Relaxed structures from a DFT study of Y in place of Hf paired with a vacancy of O at the head-to-tail 90° domain wall on (011) in polar orthorhombic (Pca21) HfO2

They can include metastable forms and reference structures, such as a clean host or a free molecule. Learned potentials proposed many of the starting structures, and made any amorphous part.

The defect with the wall at one place (Hf87O175Y, charge +1), relaxed in r2SCAN+rVV10:
263
Lattice="7.1141 5.2312 0 0 10.4624 0 3.5564 -0.0795 39.3342" pbc="T T T"
O 1.455 3.373 0.293
O 1.456 8.604 0.292
O 4.881 3.729 0.768
O 1.606 6.063 0.819
O 4.881 8.96 0.767
O 1.606 11.294 0.818
Hf 6.698 7.951 0.874
Hf 6.699 13.183 0.874
Hf 3.179 2.468 0.968
O 5.053 6.367 1.012
Hf 3.179 7.7 0.968
O 5.053 11.598 1.012
O 6.796 9.684 2.128
O 6.796 14.915 2.128
O 2.961 4.056 2.499
O 2.961 9.287 2.499
Hf 4.847 5.035 2.626
O 7.17 7.096 2.623
Hf 4.847 10.266 2.625
O 7.17 12.327 2.623
Hf 1.341 5.396 2.779
O 3.201 6.651 2.772
Hf 1.341 10.627 2.778
O 3.201 11.883 2.772
O 4.965 8.534 3.864
O 4.964 13.766 3.864
O 1.154 3.802 4.339
O 1.155 9.033 4.339
Hf 3.007 2.769 4.412
O 5.44 5.915 4.351
Hf 3.007 8.001 4.412
O 5.44 11.146 4.351
O 1.429 1.204 4.622
O 1.428 6.435 4.622
Hf 6.66 7.669 4.563
Hf 6.66 12.9 4.563
O 3.181 4.512 5.624
O 3.181 9.743 5.624
O 3.673 7.136 6.117
O 6.462 9.234 6.123
O 3.673 12.367 6.117
O 6.462 14.465 6.123
Hf 1.205 5.044 6.195
Hf 1.205 10.275 6.195
Hf 4.87 5.381 6.32
Hf 4.87 10.612 6.32
O 6.738 6.608 6.403
O 6.738 11.839 6.403
O 1.385 3.299 7.412
O 1.385 8.531 7.412
O 4.671 3.812 7.894
O 1.891 5.905 7.895
O 4.671 9.043 7.894
O 1.891 11.136 7.895
Hf 6.519 7.992 7.976
Hf 6.519 13.224 7.976
Hf 3.08 2.435 8.097
Hf 3.08 7.667 8.097
O 4.942 6.433 8.179
O 4.942 11.664 8.179
O 6.705 4.485 9.234
O 6.705 9.716 9.233
O 2.892 3.997 9.675
Hf 4.721 5.052 9.748
O 7.207 7.113 9.669
O 2.892 9.228 9.675
Hf 4.721 10.284 9.749
O 7.207 12.345 9.669
Hf 1.3 5.362 9.874
Hf 1.3 10.593 9.875
O 3.135 6.617 9.95
O 3.135 11.848 9.95
O 4.893 3.332 11.019
O 4.893 8.563 11.02
O 5.329 5.961 11.443
O 5.329 11.191 11.443
O 1.178 3.774 11.458
O 1.179 9.005 11.458
Hf 2.959 2.712 11.555
Hf 6.622 7.701 11.629
Hf 2.959 7.944 11.555
Hf 6.622 12.932 11.628
O 1.36 1.149 11.737
O 1.359 6.38 11.737
O 3.15 4.362 13.028
O 3.15 9.594 13.029
O 6.488 4.066 13.114
O 6.489 9.295 13.116
O 3.524 1.778 13.274
O 3.522 7.009 13.275
Hf 8.26 10.275 13.337
Hf 8.26 15.507 13.338
Hf 4.88 5.344 13.426
O 6.6 6.685 13.435
Hf 4.881 10.574 13.431
O 6.598 11.916 13.432
O 1.363 3.337 14.624
O 1.363 8.568 14.621
O 5.043 3.666 15.091
O 8.356 6.027 15.115
O 5.04 8.901 15.092
O 8.343 11.254 15.114
Hf 3.227 2.659 15.158
Hf 6.748 7.666 15.24
Hf 3.228 7.895 15.157
Hf 6.752 12.889 15.24
O 4.874 6.304 15.296
O 4.875 11.533 15.298
O 3.131 4.394 16.448
O 3.13 9.623 16.46
O 6.961 4.014 16.812
O 6.956 9.252 16.812
O 2.776 1.81 16.929
Hf 5.08 4.984 16.894
O 2.758 7.048 16.923
Hf 5.074 10.224 16.916
Hf 8.585 5.351 17.061
O 6.723 6.618 17.055
Hf 8.586 10.58 17.058
O 6.718 11.85 17.058
O 4.959 3.277 18.203
O 4.958 8.501 18.193
O 4.484 5.885 18.63
O 8.763 8.982 18.648
Hf 6.916 7.955 18.697
O 4.495 11.108 18.662
Hf 6.912 13.176 18.698
O 8.756 14.215 18.661
Hf 3.251 7.638 18.844
Hf 3.261 2.387 18.853
O 8.487 6.376 18.917
O 8.482 11.607 18.914
O 6.741 4.456 19.946
O 6.735 9.688 19.948
O 3.446 3.953 20.439
O 6.262 7.093 20.416
O 3.448 9.195 20.443
O 6.25 12.309 20.424
Hf 8.7 4.996 20.499
Hf 5.039 5.343 20.535
Hf 8.708 10.219 20.484
Hf 5.043 10.558 20.613
O 3.159 1.321 20.701
O 3.166 6.57 20.687
O 8.51 8.45 21.694
O 8.536 13.701 21.722
O 5.251 3.733 22.171
O 8.01 5.852 22.247
O 5.229 8.985 22.238
O 8.021 11.062 22.214
Hf 3.348 2.684 22.273
Hf 3.388 7.935 22.274
O 4.985 6.36 22.41
Hf 6.818 7.602 22.411
Hf 6.855 12.783 22.382
O 4.946 11.592 22.486
O 3.21 4.42 23.504
O 3.18 9.618 23.64
Hf 5.239 4.888 23.835
O 7.046 3.874 23.925
O 2.797 6.942 23.94
O 2.688 1.841 24.004
O 7.089 9.133 23.972
Hf 5.205 10.207 24.08
Hf 8.591 5.353 24.221
Hf 8.614 10.567 24.209
O 6.733 11.785 24.278
O 6.636 6.472 24.352
O 4.939 3.469 25.336
O 5.103 8.496 25.283
O 8.852 9.052 25.798
O 4.517 11.161 25.775
O 8.643 14.358 25.817
Y 3.2 7.82 25.944
Hf 6.977 7.984 25.904
Hf 6.901 13.212 25.883
Hf 3.284 2.407 26
O 8.541 6.449 26.071
O 8.475 11.641 26.068
O 6.687 4.508 27.119
O 6.775 9.715 27.104
O 3.537 3.99 27.574
O 6.213 7.064 27.563
O 3.436 9.322 27.647
Hf 8.775 10.273 27.642
O 6.237 12.366 27.592
Hf 8.693 5.072 27.675
O 3.349 6.514 27.773
Hf 5.069 10.601 27.789
O 3.203 1.401 27.85
Hf 5.091 5.308 28.026
O 8.554 8.496 28.833
O 8.541 13.711 28.809
O 5.269 9.014 29.346
O 8.09 11.128 29.347
O 5.284 3.782 29.433
O 8.007 5.882 29.38
Hf 3.398 7.986 29.421
Hf 3.405 2.732 29.462
Hf 6.859 7.662 29.588
O 4.997 11.636 29.645
Hf 6.874 12.848 29.584
O 5.003 6.434 29.74
O 3.235 4.506 30.628
O 3.215 9.717 30.629
O 7.081 3.956 31.15
O 9.827 7.109 31.14
O 7.069 9.201 31.125
O 9.818 12.36 31.129
Hf 5.199 10.244 31.229
Hf 5.222 5.012 31.299
Hf 8.645 5.353 31.377
Hf 8.658 10.592 31.355
O 6.789 11.798 31.426
O 6.802 6.58 31.451
O 5.016 3.257 32.432
O 5.019 8.495 32.417
O 4.491 5.882 32.938
O 8.851 9.026 32.907
O 4.499 11.107 32.913
O 8.847 14.257 32.923
Hf 7 7.972 33.02
Hf 7.004 13.188 33.017
Hf 3.318 7.652 33.139
Hf 3.316 2.408 33.151
O 8.583 6.415 33.22
O 8.581 11.645 33.207
O 6.796 4.472 34.229
O 6.804 9.705 34.238
O 3.505 3.971 34.694
O 6.297 7.09 34.694
O 3.505 9.204 34.693
O 6.297 12.319 34.695
Hf 8.784 5.027 34.797
Hf 8.788 10.262 34.793
Hf 5.093 5.338 34.933
Hf 5.093 10.567 34.92
O 3.268 1.355 34.987
O 3.263 6.591 34.985
O 8.61 8.527 36.018
O 8.606 13.758 36.02
O 5.209 3.747 36.474
O 8.171 5.938 36.473
O 5.208 8.978 36.472
O 8.175 11.168 36.471
Hf 3.425 2.688 36.604
Hf 3.424 7.919 36.602
Hf 6.88 7.679 36.674
Hf 6.879 12.906 36.675
O 5.034 6.361 36.777
O 5.035 11.59 36.773
O 10.343 9.582 38.027
O 10.342 14.814 38.027
O 7.011 4.057 38.111
O 7.012 9.289 38.108
O 9.969 6.987 38.312
O 9.968 12.219 38.312
Hf 5.237 5.014 38.382
Hf 5.236 10.246 38.379
Hf 8.612 5.321 38.486
O 6.908 6.669 38.472
Hf 8.613 10.553 38.484
O 6.908 11.899 38.472

The defect with the wall at one place (Hf87O175Y, charge +1), relaxed in r2SCAN+rVV10:
263
Lattice="7.1141 5.2312 0 0 10.4624 0 3.5564 -0.0795 39.3342" pbc="T T T"
O 1.433 3.373 0.296
O 1.433 8.605 0.299
O 4.867 3.705 0.764
O 1.555 6.064 0.79
Hf 6.68 7.936 0.829
O 4.868 8.941 0.767
O 1.571 11.29 0.789
Hf 6.682 13.159 0.831
Hf 3.157 2.464 0.915
Hf 3.162 7.703 0.915
O 5.035 6.344 0.971
O 5.036 11.573 0.972
O 6.779 9.663 2.135
O 6.778 14.894 2.123
O 2.95 4.052 2.484
O 2.954 9.292 2.487
Hf 4.829 5.022 2.567
O 7.154 7.088 2.592
Hf 4.835 10.266 2.591
O 7.133 12.311 2.602
Hf 1.326 5.39 2.735
O 3.186 6.658 2.732
Hf 1.323 10.619 2.732
O 3.194 11.889 2.733
O 4.949 8.545 3.87
O 4.95 13.78 3.88
O 1.157 3.791 4.329
O 5.429 5.926 4.296
O 1.149 9.025 4.323
O 5.414 11.148 4.337
Hf 2.999 2.751 4.376
Hf 2.992 7.998 4.37
Hf 6.659 7.681 4.512
Hf 6.651 12.893 4.524
O 1.431 1.184 4.585
O 1.421 6.417 4.591
O 3.169 4.494 5.619
O 3.174 9.728 5.642
O 3.653 7.13 6.082
O 6.469 9.23 6.117
O 3.651 12.341 6.105
O 6.468 14.463 6.107
Hf 1.205 5.035 6.168
Hf 4.874 5.385 6.2
Hf 1.2 10.269 6.164
O 6.747 6.621 6.347
Hf 4.875 10.594 6.288
O 6.742 11.832 6.372
O 1.38 3.284 7.407
O 1.409 8.507 7.376
O 4.658 3.773 7.846
O 1.887 5.912 7.889
O 4.711 9.009 7.901
O 1.82 11.148 7.907
Hf 6.571 13.2 7.942
Hf 6.536 7.964 7.958
Hf 3.057 2.363 8.064
O 4.957 6.404 8.066
Hf 3.109 7.649 8.071
O 4.953 11.625 8.166
O 6.718 4.504 9.124
O 6.758 9.699 9.225
Hf 4.684 4.938 9.503
O 2.866 3.914 9.614
O 2.886 9.231 9.622
Hf 4.743 10.248 9.749
O 7.217 12.369 9.674
O 7.048 7.026 9.763
Hf 1.325 5.397 9.855
O 3.277 6.477 9.933
Hf 1.302 10.604 9.902
O 3.163 11.834 9.96
O 4.988 3.535 11.018
O 5.039 8.512 10.961
O 8.085 14.396 11.447
O 1.203 3.865 11.468
O 5.351 11.23 11.455
Hf 3.028 2.782 11.557
Y 2.947 7.983 11.584
O 1.28 6.403 11.717
Hf 6.772 7.856 11.662
Hf 6.628 12.906 11.682
O 1.411 1.279 11.774
O 3.184 4.559 12.758
O 3.114 9.838 12.852
O 6.459 9.311 13.242
O 3.685 1.975 13.284
O 6.376 4.022 13.302
O 6.477 6.596 13.289
Hf 8.256 15.524 13.319
O 3.678 7.046 13.386
Hf 8.314 10.344 13.359
Hf 4.834 10.646 13.47
O 6.705 11.884 13.547
Hf 4.79 5.333 13.701
O 1.348 3.279 14.463
O 1.357 8.527 14.523
O 1.729 0.739 15.031
O 4.657 9.043 15.034
O 4.603 3.819 15.12
O 1.87 5.897 15.077
Hf 6.51 8.013 15.117
Hf 6.492 13.23 15.151
Hf 3.016 2.421 15.271
Hf 3.054 7.675 15.266
O 4.891 11.671 15.33
O 4.979 6.443 15.44
O 6.669 4.515 16.341
O 6.694 9.741 16.291
O 2.812 3.977 16.832
O 7.203 7.172 16.827
O 2.837 9.245 16.808
O 7.183 12.36 16.828
Hf 4.702 10.274 16.91
Hf 4.683 5.036 16.988
Hf 8.354 5.392 17.047
O 3.107 1.364 17.104
O 3.112 6.601 17.128
Hf 8.37 10.614 17.065
O 4.881 3.28 18.12
O 4.888 8.525 18.098
O 5.415 5.91 18.625
O 8.165 9.058 18.61
O 5.408 11.131 18.596
O 8.171 14.283 18.596
Hf 2.895 2.753 18.702
Hf 2.908 8.003 18.7
Hf 6.583 7.681 18.831
Hf 6.588 12.899 18.834
O 8.437 6.443 18.896
O 8.441 11.679 18.905
O 3.107 4.5 19.91
O 3.101 9.732 19.923
O 3.607 1.885 20.378
O 6.399 4 20.378
O 3.611 7.121 20.376
O 6.398 9.233 20.381
Hf 8.231 5.057 20.479
Hf 8.234 10.289 20.481
Hf 4.811 5.367 20.617
Hf 4.81 10.596 20.604
O 6.642 6.618 20.675
O 6.637 11.847 20.669
O 8.413 8.556 21.703
O 8.408 13.786 21.704
O 4.694 3.777 22.157
O 8.848 5.965 22.155
O 4.696 9.009 22.157
O 8.851 11.197 22.155
Hf 6.48 7.95 22.287
Hf 6.478 13.18 22.287
Hf 3.025 2.473 22.358
Hf 3.025 7.709 22.357
O 4.87 6.392 22.46
O 4.871 11.621 22.455
O 6.675 4.382 23.708
O 6.677 9.614 23.709
O 2.893 4.085 23.795
O 2.893 9.318 23.794
O 7.053 7.018 23.994
O 7.052 12.249 23.994
Hf 4.668 5.045 24.065
Hf 4.669 10.277 24.062
O 2.999 1.465 24.155
Hf 8.406 5.351 24.167
O 2.997 6.698 24.155
Hf 8.408 10.583 24.168
O 4.893 3.325 25.309
O 4.894 8.556 25.308
O 4.746 6.016 25.834
O 8.581 8.911 25.785
O 4.747 11.247 25.833
O 8.581 14.142 25.783
Hf 6.764 7.903 25.89
Hf 6.764 13.133 25.89
Hf 3.17 2.421 25.983
O 8.41 6.318 26.027
Hf 3.17 7.653 25.983
O 8.41 11.549 26.028
O 6.667 4.405 27.143
O 6.667 9.636 27.143
O 3.389 4.009 27.513
O 3.388 9.24 27.513
Hf 8.617 4.987 27.641
O 6.294 7.048 27.638
Hf 8.617 10.218 27.641
O 6.294 12.279 27.639
O 3.149 1.373 27.786
Hf 5.009 5.349 27.794
O 3.149 6.604 27.786
Hf 5.009 10.58 27.793
O 8.5 8.487 28.879
O 8.5 13.718 28.878
Hf 3.343 2.723 29.426
O 5.196 3.755 29.353
O 8.024 5.868 29.366
Hf 3.343 7.954 29.426
O 5.196 8.986 29.353
O 8.024 11.099 29.366
O 4.921 6.388 29.637
Hf 6.805 7.622 29.577
O 4.922 11.62 29.637
Hf 6.805 12.853 29.578
O 3.169 4.465 30.638
O 3.169 9.696 30.638
O 7.003 3.956 31.136
O 9.791 7.09 31.13
O 7.003 9.188 31.136
O 9.791 12.321 31.131
Hf 5.146 4.997 31.208
Hf 5.146 10.229 31.208
Hf 8.595 5.335 31.334
Hf 8.595 10.566 31.334
O 6.727 6.561 31.417
O 6.727 11.792 31.417
O 4.966 3.253 32.425
O 4.966 8.484 32.425
O 4.459 5.858 32.908
O 8.794 8.998 32.907
O 4.458 11.09 32.908
O 8.794 14.229 32.907
Hf 6.946 7.947 32.988
Hf 6.946 13.178 32.988
Hf 3.271 2.39 33.11
Hf 3.271 7.621 33.11
O 8.523 6.388 33.192
O 8.523 11.619 33.192
O 6.76 4.439 34.247
O 6.76 9.67 34.246
O 3.459 3.952 34.687
O 6.258 7.068 34.681
O 3.459 9.183 34.687
O 6.257 12.299 34.68
Hf 8.745 5.007 34.76
Hf 8.744 10.238 34.761
Hf 5.051 5.317 34.887
Hf 5.051 10.548 34.886
O 3.216 1.341 34.963
O 3.217 6.572 34.963
O 8.573 8.518 36.031
O 8.574 13.749 36.03
O 5.172 3.73 36.469
O 8.137 5.916 36.454
O 5.173 8.96 36.469
O 8.136 11.147 36.453
Hf 3.393 2.668 36.566
Hf 6.843 7.656 36.639
Hf 3.393 7.899 36.566
Hf 6.844 12.889 36.638
O 4.992 6.335 36.748
O 4.992 11.567 36.748
O 10.315 9.549 38.042
O 10.316 14.78 38.039
O 6.977 4.023 38.123
O 6.977 9.252 38.125
Hf 5.206 5.001 38.349
O 9.945 6.964 38.285
Hf 5.206 10.231 38.347
O 9.944 12.195 38.284
Hf 8.585 5.3 38.437
O 6.866 6.642 38.445
Hf 8.584 10.531 38.441
O 6.869 11.874 38.442

The defect with the wall at one place (Hf87O175Y, charge +1), relaxed in r2SCAN+rVV10:
263
Lattice="7.1141 5.2312 0 0 10.4624 0 3.5564 -0.0795 39.3342" pbc="T T T"
O 1.421 3.375 0.284
O 1.421 8.606 0.284
O 4.85 3.721 0.756
O 1.568 6.061 0.798
Hf 6.666 7.944 0.847
O 4.85 8.952 0.756
O 1.568 11.293 0.798
Hf 6.666 13.176 0.847
Hf 3.146 2.468 0.938
Hf 3.146 7.699 0.938
O 5.022 6.356 0.986
O 5.022 11.588 0.985
O 6.767 9.674 2.119
O 6.767 14.905 2.119
O 2.936 4.053 2.488
O 2.936 9.284 2.487
Hf 4.819 5.032 2.6
O 7.137 7.088 2.604
Hf 4.819 10.262 2.599
O 7.137 12.32 2.604
O 3.175 6.652 2.748
O 3.175 11.883 2.748
Hf 1.313 5.391 2.751
Hf 1.313 10.621 2.751
O 4.939 8.532 3.855
O 4.94 13.763 3.856
O 1.133 3.793 4.328
O 5.413 5.909 4.336
O 1.134 9.025 4.327
O 5.414 11.141 4.335
Hf 2.984 2.762 4.388
Hf 2.985 7.992 4.388
Hf 6.635 7.661 4.538
Hf 6.637 12.894 4.538
O 1.409 1.192 4.601
O 1.409 6.423 4.601
O 3.161 4.501 5.617
O 3.162 9.734 5.615
O 3.655 7.128 6.103
O 6.442 9.223 6.112
O 3.654 12.36 6.103
O 6.444 14.456 6.112
Hf 1.185 5.033 6.173
Hf 1.187 10.266 6.174
Hf 4.853 5.372 6.297
Hf 4.853 10.605 6.292
O 6.725 6.601 6.384
O 6.724 11.832 6.384
O 1.374 3.285 7.396
O 1.376 8.517 7.391
O 4.654 3.803 7.891
O 1.882 5.891 7.884
O 4.65 9.032 7.889
O 1.881 11.124 7.888
Hf 6.507 7.984 7.954
Hf 6.509 13.218 7.955
Hf 3.069 2.419 8.075
Hf 3.066 7.645 8.073
O 4.934 6.419 8.162
O 4.934 11.651 8.16
O 6.704 4.5 9.177
O 6.7 9.731 9.171
O 2.869 3.98 9.672
Hf 4.719 5.032 9.731
O 7.202 7.12 9.666
O 2.864 9.204 9.672
Hf 4.71 10.257 9.711
O 7.217 12.358 9.66
Hf 1.283 5.364 9.849
O 3.153 6.595 9.943
Hf 1.285 10.597 9.855
O 3.149 11.825 9.944
O 4.915 3.286 10.964
O 4.915 8.528 10.978
O 1.085 3.794 11.441
O 5.416 5.89 11.446
O 5.425 11.132 11.414
Hf 2.929 2.744 11.513
Hf 2.93 7.968 11.512
O 1.086 9.033 11.454
Hf 6.613 7.638 11.628
Hf 6.621 12.893 11.628
O 1.361 1.175 11.726
O 1.364 6.405 11.718
O 3.131 4.472 12.773
O 3.122 9.708 12.761
O 3.614 1.875 13.223
O 6.42 3.981 13.24
O 3.616 7.077 13.216
O 6.439 9.205 13.233
Hf 8.262 10.252 13.285
Hf 4.844 10.584 13.327
Hf 8.266 15.489 13.307
Hf 4.838 5.335 13.414
O 6.687 6.581 13.495
O 6.681 11.835 13.475
O 1.368 3.265 14.524
O 1.313 8.492 14.497
O 1.792 0.692 15.049
O 4.708 3.737 15.048
O 1.719 5.9 15.028
O 4.674 8.939 14.954
Hf 6.544 7.908 15.079
Hf 6.505 13.144 15.103
Hf 3.072 2.393 15.21
Hf 2.998 7.582 15.167
O 4.906 11.575 15.205
O 4.902 6.341 15.3
O 6.657 9.616 16.415
O 6.733 4.38 16.542
O 2.817 9.135 16.588
Hf 4.607 10.102 16.628
O 2.876 3.958 16.737
O 7.118 7.061 16.828
Hf 4.682 4.995 16.905
O 7.002 12.232 16.886
Hf 8.423 5.354 17.048
O 3.024 6.58 17.035
Hf 8.353 10.576 17.037
O 3.251 11.647 17.115
O 4.99 3.326 18.153
O 4.837 8.774 18.205
O 4.902 6.141 18.637
O 8.331 9.087 18.614
O 8.629 14.257 18.663
Y 3.002 2.626 18.776
Hf 3.146 7.692 18.797
Hf 6.646 7.891 18.763
Hf 6.816 13.238 18.774
O 8.284 6.371 18.903
O 8.395 11.659 18.898
O 6.523 9.701 20.036
O 6.663 4.448 20.06
O 3.293 4.167 20.42
O 3.383 9.278 20.399
O 6.113 12.27 20.397
Hf 8.625 5.066 20.519
Hf 8.501 10.299 20.501
O 3.203 1.342 20.632
O 3.16 6.697 20.601
O 6.236 7.119 20.555
Hf 4.975 5.404 20.655
Hf 4.935 10.556 20.882
O 8.438 8.516 21.69
O 8.452 13.736 21.705
O 5.133 3.786 22.197
O 8.009 5.92 22.243
O 7.943 11.155 22.223
Hf 3.269 2.776 22.277
Hf 3.283 7.971 22.307
O 5.153 9.016 22.292
Hf 6.742 12.915 22.443
O 4.874 6.415 22.513
Hf 6.774 7.642 22.484
O 4.895 11.675 22.59
O 3.107 4.507 23.496
O 3.126 9.746 23.489
O 2.612 1.914 23.993
O 6.964 3.985 23.975
O 2.616 7.129 24.003
O 6.977 9.216 24.013
Hf 5.087 5.022 24.096
Hf 8.556 5.376 24.227
Hf 5.108 10.255 24.157
Hf 8.543 10.611 24.236
O 6.68 6.58 24.308
O 6.701 11.836 24.295
O 4.915 3.272 25.271
O 4.915 8.499 25.29
O 4.39 5.886 25.782
O 8.76 9.048 25.79
O 4.39 11.127 25.802
O 8.759 14.274 25.777
Hf 6.905 7.984 25.89
Hf 6.898 13.223 25.88
Hf 3.217 2.429 26.005
Hf 3.216 7.646 26.013
O 8.485 6.434 26.076
O 8.48 11.664 26.081
O 6.701 4.522 27.039
O 6.695 9.752 27.039
O 3.436 3.974 27.563
O 6.19 7.125 27.567
O 3.436 9.206 27.563
O 6.19 12.36 27.562
Hf 8.691 5.032 27.656
Hf 8.689 10.262 27.659
Hf 5.01 5.368 27.782
Hf 5.008 10.603 27.795
O 3.15 1.359 27.86
O 3.152 6.587 27.859
O 8.485 8.5 28.821
O 8.488 13.732 28.821
O 5.228 3.81 29.338
O 7.977 5.885 29.342
O 5.228 9.041 29.34
O 7.974 11.117 29.343
Hf 3.364 2.753 29.434
Hf 3.365 7.984 29.435
O 4.942 6.427 29.635
Hf 6.8 7.643 29.563
O 4.942 11.661 29.638
Hf 6.801 12.877 29.561
O 3.164 4.51 30.602
O 3.166 9.741 30.603
O 7.012 3.97 31.121
O 9.768 7.122 31.119
O 7.013 9.201 31.123
O 9.769 12.354 31.119
Hf 5.155 5.027 31.207
Hf 5.156 10.258 31.21
Hf 8.59 5.363 31.335
Hf 8.589 10.595 31.336
O 6.731 6.581 31.414
O 6.732 11.813 31.414
O 4.958 3.272 32.392
O 4.959 8.503 32.393
O 4.449 5.882 32.896
O 8.796 9.029 32.893
O 4.449 11.113 32.897
O 8.796 14.26 32.892
Hf 6.945 7.971 32.988
Hf 6.944 13.203 32.987
Hf 3.267 2.414 33.113
Hf 3.267 7.645 33.113
O 8.522 6.417 33.19
O 8.522 11.649 33.191
O 6.752 4.469 34.223
O 6.752 9.7 34.223
O 3.457 3.972 34.673
O 6.246 7.093 34.672
O 3.457 9.203 34.673
O 6.246 12.324 34.672
Hf 8.739 5.029 34.764
Hf 8.739 10.261 34.764
Hf 5.045 5.339 34.891
Hf 5.045 10.571 34.892
O 3.216 1.359 34.96
O 3.216 6.59 34.96
O 8.565 8.532 36.008
O 8.565 13.763 36.008
O 8.131 5.937 36.45
O 8.131 11.168 36.45
O 5.164 3.747 36.457
O 5.164 8.978 36.458
Hf 3.382 2.687 36.574
Hf 6.836 7.676 36.645
Hf 3.382 7.918 36.574
Hf 6.836 12.907 36.645
O 4.989 6.356 36.749
O 4.989 11.587 36.749
O 10.304 9.574 38.02
O 10.304 14.805 38.02
O 6.971 4.05 38.1
O 6.971 9.281 38.1
O 9.933 6.983 38.289
O 9.933 12.214 38.289
Hf 5.197 5.013 38.353
O 6.865 6.665 38.447
Hf 5.197 10.244 38.353
O 6.865 11.896 38.447
Hf 8.574 5.318 38.453
Hf 8.574 10.55 38.453
